Relaxed structures: P63/mmc TaS2(0001) on P63mc GaN(0001)A

4 cells of TaS2(0001) on 4 of GaN(0001)A, with [2-1-10] along [11-20]; the film is strained by −4.2% and −4.2% in the plane and +3.1% along its normal. The learned potential PET-MAD placed the film on the substrate, for up to three pairs of terminations. DFT then relaxed up to 6 Å on each side of the interface, with the rest of the substrate held and the rest of the film rigid, and the same atoms of each slab alone.

The interface (36 Ga, 36 N, 16 S and 8 Ta atoms), relaxed in r2SCAN+rVV10:
96
Lattice="6.3647 0 0 -3.1824 5.512 0 0 0 48" pbc="T T F"
N 1.593 0.886 7.393
N -0.026 3.689 7.395
N 3.21 3.69 7.393
Ga -1.589 4.594 7.938
Ga 0.217 1.96 8.001
Ga 2.969 1.961 7.999
Ga 1.592 4.343 8
N -0.011 1.831 9.934
N 3.195 1.831 9.933
N 1.592 4.606 9.932
N -1.59 4.594 9.957
Ga 1.593 0.893 10.568
Ga 4.774 0.918 10.566
Ga -0.022 3.688 10.567
Ga 3.207 3.688 10.568
N 1.591 0.919 12.516
N 4.774 0.919 12.516
N 0 3.675 12.516
N 3.182 3.675 12.516
Ga 0 1.837 13.155
Ga 3.182 1.837 13.155
Ga -1.591 4.593 13.155
Ga 1.591 4.593 13.155
N 0 1.837 15.108
N 3.182 1.837 15.108
N -1.591 4.593 15.108
N 1.591 4.593 15.108
Ga 1.591 0.919 15.747
Ga 4.774 0.919 15.747
Ga 0 3.675 15.747
Ga 3.182 3.675 15.747
N 1.591 0.919 17.699
N 4.774 0.919 17.699
N 0 3.675 17.699
N 3.182 3.675 17.699
Ga 0 1.837 18.338
Ga 3.182 1.837 18.338
Ga -1.591 4.593 18.338
Ga 1.591 4.593 18.338
N 0 1.837 20.29
N 3.182 1.837 20.29
N -1.591 4.593 20.29
N 1.591 4.593 20.29
Ga 1.591 0.919 20.929
Ga 4.774 0.919 20.929
Ga 0 3.675 20.929
Ga 3.182 3.675 20.929
N 1.591 0.919 22.882
N 4.774 0.919 22.882
N 0 3.675 22.882
N 3.182 3.675 22.882
Ga 0 1.837 23.521
Ga 3.182 1.837 23.521
Ga -1.591 4.593 23.521
Ga 1.591 4.593 23.521
N 0.017 1.827 25.486
N 3.164 1.827 25.486
N -1.592 4.614 25.486
N 1.59 4.593 25.451
Ga 4.773 0.923 26.065
Ga -0.005 3.672 26.065
Ga 3.185 3.673 26.064
Ga 1.59 0.919 26.215
N 4.773 0.897 28.002
N 0.017 3.684 28.003
N 3.162 3.685 28
N 1.59 0.919 28.276
Ga 1.59 4.593 28.439
Ga -0.086 1.886 28.793
Ga 3.266 1.886 28.788
Ga -1.593 4.496 28.788
N 4.769 2.758 29.907
S 3.174 0.004 31.225
S 6.346 0.004 31.224
S 1.577 2.768 31.224
S 4.762 2.762 31.527
Ta 0.067 1.797 32.933
Ta 3.085 1.798 32.931
Ta 1.579 4.599 32.868
Ta -1.607 4.695 32.931
S 4.759 2.763 34.45
S 1.577 2.794 34.519
S 0.014 5.503 34.516
S 3.142 5.503 34.519
S 1.579 0.926 37.432
S 4.762 0.926 37.432
S -0.012 3.682 37.432
S 3.17 3.682 37.432
Ta -0.014 1.842 39.025
Ta 3.168 1.842 39.025
Ta -1.606 4.598 39.025
Ta 1.577 4.598 39.025
S 1.576 0.923 40.628
S 4.759 0.923 40.628
S -0.015 3.679 40.628
S 3.168 3.679 40.628

The strained slab of P63/mmc TaS2(0001) alone (16 S and 8 Ta atoms), relaxed in r2SCAN+rVV10:
24
Lattice="6.3647 0 0 -3.1824 5.512 0 0 0 22.4" pbc="T T F"
S -0.001 0.009 6.516
S 3.181 0.009 6.516
S -1.592 2.765 6.516
S 1.59 2.765 6.516
Ta -0.005 1.85 8.117
Ta 3.177 1.85 8.117
Ta -1.597 4.606 8.117
Ta 1.586 4.606 8.117
S -0.003 0.011 9.711
S 3.18 0.011 9.711
S -1.594 2.767 9.711
S 1.588 2.767 9.711
S 1.578 0.947 12.702
S 4.76 0.947 12.702
S -0.014 3.703 12.702
S 3.169 3.703 12.702
Ta -0.016 1.863 14.296
Ta 3.166 1.863 14.296
Ta -1.607 4.619 14.296
Ta 1.575 4.619 14.296
S 1.575 0.945 15.899
S 4.757 0.945 15.899
S -0.017 3.701 15.899
S 3.166 3.701 15.899

The interface (36 Ga, 36 N, 16 S and 8 Ta atoms), relaxed in r2SCAN+rVV10:
96
Lattice="6.3647 0 0 -3.1824 5.512 0 0 0 48" pbc="T T F"
Ga 3.207 3.675 6.546
N 3.183 3.672 8.478
N 1.587 0.918 8.625
N 4.774 0.918 8.624
N -0.002 3.671 8.626
Ga -0.001 1.836 9.019
Ga 3.182 1.805 9.07
Ga -1.565 4.608 9.071
Ga 1.565 4.607 9.068
N 0.001 1.837 11.083
N 3.183 1.847 11.079
N -1.599 4.588 11.079
N 1.6 4.588 11.078
Ga 1.589 0.92 11.651
Ga 4.778 0.92 11.65
Ga 0.001 3.671 11.651
Ga 3.183 3.675 11.675
N 1.591 0.919 13.634
N 4.774 0.919 13.634
N 0 3.675 13.634
N 3.182 3.675 13.634
Ga 0 1.837 14.273
Ga 3.182 1.837 14.273
Ga -1.591 4.593 14.273
Ga 1.591 4.593 14.273
N 0 1.837 16.226
N 3.182 1.837 16.226
N -1.591 4.593 16.226
N 1.591 4.593 16.226
Ga 1.591 0.919 16.865
Ga 4.774 0.919 16.865
Ga 0 3.675 16.865
Ga 3.182 3.675 16.865
N 1.591 0.919 18.817
N 4.774 0.919 18.817
N 0 3.675 18.817
N 3.182 3.675 18.817
Ga 0 1.837 19.456
Ga 3.182 1.837 19.456
Ga -1.591 4.593 19.456
Ga 1.591 4.593 19.456
N 0 1.837 21.408
N 3.182 1.837 21.408
N -1.591 4.593 21.408
N 1.591 4.593 21.408
Ga 1.591 0.919 22.048
Ga 4.774 0.919 22.048
Ga 0 3.675 22.048
Ga 3.182 3.675 22.048
N 1.591 0.919 24
N 4.774 0.919 24
N 0 3.675 24
N 3.182 3.675 24
Ga 0 1.837 24.639
Ga 3.182 1.837 24.639
Ga -1.591 4.593 24.639
Ga 1.591 4.593 24.639
N -0.001 1.838 26.589
N 3.18 1.838 26.588
N -1.592 4.595 26.588
N 1.591 4.594 26.584
Ga 1.59 0.92 27.186
Ga 4.772 0.904 27.248
Ga 0.012 3.684 27.248
Ga 3.169 3.683 27.247
N 1.588 0.921 29.194
N 4.769 0.991 29.166
N -0.065 3.642 29.166
N 3.246 3.638 29.165
Ga -0.012 1.845 29.694
Ga 3.187 1.843 29.7
Ga -1.593 4.587 29.7
S 1.587 4.594 32.036
S 0.006 1.833 32.112
S 3.167 1.834 32.116
S -1.597 4.608 32.117
Ta -1.59 2.755 33.703
Ta 1.581 2.83 33.7
Ta 0.06 5.477 33.699
Ta 3.112 5.482 33.7
S 0.006 1.833 35.265
S 3.168 1.835 35.259
S -1.597 4.606 35.259
S 1.587 4.594 35.346
S 1.575 0.927 38.226
S 4.758 0.927 38.226
S -0.016 3.683 38.226
S 3.167 3.683 38.226
Ta 3.168 0.005 39.82
Ta 6.35 0.005 39.82
Ta 1.577 2.761 39.82
Ta 4.759 2.761 39.82
S 1.576 0.923 41.423
S 4.759 0.923 41.423
S -0.015 3.679 41.423
S 3.168 3.679 41.423
